Relaxed structures from a DFT study of F in place of O at the 180° domain wall on (100) in tetragonal PbTiO3

They can include metastable forms and reference structures, such as a clean host or a free molecule. Learned potentials proposed many of the starting structures, and made any amorphous part.

The defect with the wall at one place (FO107Pb36Ti36, charge +1), relaxed in r2SCAN+rVV10:
180
Lattice="8.2658 0 0 0 7.8106 0 0.0004 0.0001 35.1343" pbc="T T T"
Pb 4.099 0.194 0.005
Pb 8.233 0.194 0.004
O 2.041 1.872 0
O 6.174 1.874 0
Pb 4.102 4.099 0.004
Pb 8.228 4.098 0.006
O 2.042 5.779 -0.001
O 6.174 5.777 0
O 0.077 1.925 1.919
O 4.211 1.925 1.92
Ti 1.888 2.011 1.941
Ti 6.022 2.01 1.941
O 0.078 5.83 1.919
O 4.21 5.831 1.919
Ti 1.889 5.915 1.937
Ti 6.021 5.915 1.942
O 2.15 3.884 1.963
O 6.282 3.884 1.962
O 2.15 7.789 1.963
O 6.282 7.789 1.962
Pb 3.776 0.035 3.894
Pb 7.906 0.03 3.895
O 2.188 1.93 3.904
O 6.319 1.929 3.904
Pb 3.776 3.934 3.894
Pb 7.906 3.938 3.895
O 2.188 5.835 3.901
O 6.321 5.835 3.903
O 0.096 1.94 5.85
Ti 1.867 1.953 5.844
Ti 6.005 1.952 5.843
O 0.099 5.845 5.846
O 4.229 5.845 5.849
Ti 1.87 5.858 5.829
Ti 6 5.858 5.846
O 4.232 1.94 5.853
O 2.193 3.894 5.858
O 6.323 3.894 5.857
O 2.193 7.8 5.858
O 6.324 7.799 5.857
Pb 3.785 0.005 7.785
O 2.196 1.94 7.809
O 6.324 1.939 7.808
Pb 3.785 3.892 7.785
Pb 7.906 3.906 7.791
O 2.194 5.846 7.799
O 6.325 5.845 7.806
Pb 7.906 7.802 7.791
Ti 1.87 1.943 9.746
Ti 6.021 1.944 9.747
O 0.109 5.846 9.748
Ti 1.877 5.848 9.702
O 0.102 1.941 9.761
O 4.244 1.941 9.775
O 2.204 3.894 9.765
O 6.327 3.894 9.764
O 4.233 5.847 9.759
Ti 6.002 5.849 9.754
O 2.203 7.801 9.766
O 6.327 7.798 9.765
Pb 3.811 0.029 11.678
O 2.22 1.942 11.722
O 6.331 1.94 11.715
Pb 3.811 3.855 11.678
Pb 7.908 3.904 11.704
O 2.193 5.846 11.69
O 6.325 5.845 11.717
Pb 7.908 7.792 11.704
Ti 1.913 5.848 13.522
O 0.115 1.941 13.665
Ti 1.883 1.942 13.666
O 4.262 1.94 13.691
Ti 6.044 1.942 13.664
O 2.218 3.906 13.694
O 6.338 3.896 13.669
O 0.147 5.844 13.653
O 4.22 5.846 13.699
Ti 5.99 5.847 13.671
O 2.216 7.785 13.692
O 6.338 7.794 13.669
Pb 3.849 0.083 15.629
O 2.232 1.939 15.615
O 6.345 1.937 15.615
Pb 3.849 3.806 15.627
Pb 7.927 3.916 15.623
F 2.163 5.844 15.614
O 6.348 5.842 15.615
Pb 7.927 7.786 15.626
O 4.255 1.936 17.54
O 2.211 3.904 17.53
O 4.212 5.843 17.532
O 2.207 7.783 17.53
O 0.106 1.937 17.57
Ti 1.875 1.95 17.579
Ti 6.038 1.95 17.582
O 6.33 3.894 17.557
O 0.138 5.84 17.581
Ti 5.984 5.855 17.57
O 6.332 7.791 17.556
Ti 1.907 5.855 17.714
Pb 7.899 0.017 19.547
O 2.202 1.928 19.506
O 6.315 1.923 19.515
Pb 7.897 3.944 19.545
O 2.176 5.828 19.539
O 6.308 5.83 19.512
Pb 3.8 0.069 19.58
Pb 3.795 3.894 19.579
O 2.139 3.878 21.448
O 2.136 7.785 21.447
O 0.06 1.921 21.498
O 4.205 1.916 21.477
Ti 1.87 2.005 21.505
Ti 6.024 2.002 21.499
O 6.262 3.879 21.451
O 0.068 5.823 21.507
O 4.194 5.825 21.496
Ti 1.881 5.91 21.544
Ti 6.003 5.91 21.491
O 6.261 7.783 21.452
O 2.009 1.87 23.424
O 6.138 1.877 23.427
O 2.009 5.784 23.436
O 6.139 5.772 23.427
Pb 4.131 0.191 23.472
Pb 8.256 0.186 23.47
Pb 4.143 4.088 23.478
Pb 8.229 4.095 23.461
O 3.983 1.928 25.342
O 8.117 1.927 25.343
O 3.985 5.833 25.344
O 8.115 5.833 25.343
Ti 2.172 2.016 25.384
Ti 6.307 2.01 25.39
O 1.91 3.886 25.383
O 6.039 3.885 25.379
Ti 2.174 5.917 25.399
Ti 6.305 5.919 25.387
O 1.907 7.79 25.383
O 6.039 7.793 25.378
O 1.879 1.93 27.329
O 6.013 1.93 27.329
O 1.88 5.835 27.331
O 6.012 5.836 27.329
Pb 0.295 0.041 27.357
Pb 4.426 0.04 27.359
Pb 0.293 3.942 27.357
Pb 4.426 3.945 27.358
O 3.978 1.939 29.277
O 8.11 1.939 29.278
Ti 2.204 1.965 29.291
Ti 6.337 1.964 29.294
O 1.882 3.896 29.275
O 6.015 3.895 29.275
O 3.977 5.844 29.279
O 8.11 5.844 29.279
Ti 2.204 5.869 29.296
Ti 6.338 5.87 29.292
O 1.882 7.801 29.276
O 6.014 7.801 29.275
Pb 0.302 0.04 31.248
Pb 4.434 0.039 31.248
O 1.889 1.929 31.229
O 6.022 1.929 31.229
Pb 0.301 3.943 31.249
Pb 4.434 3.945 31.248
O 1.889 5.834 31.23
O 6.021 5.835 31.229
O 4.001 1.925 33.211
O 8.134 1.924 33.21
Ti 2.189 2.011 33.195
Ti 6.321 2.01 33.195
O 1.93 3.884 33.169
O 6.063 3.884 33.168
O 4.001 5.829 33.211
O 8.134 5.83 33.211
Ti 2.188 5.916 33.195
Ti 6.322 5.916 33.195
O 1.93 7.789 33.168
O 6.062 7.789 33.169
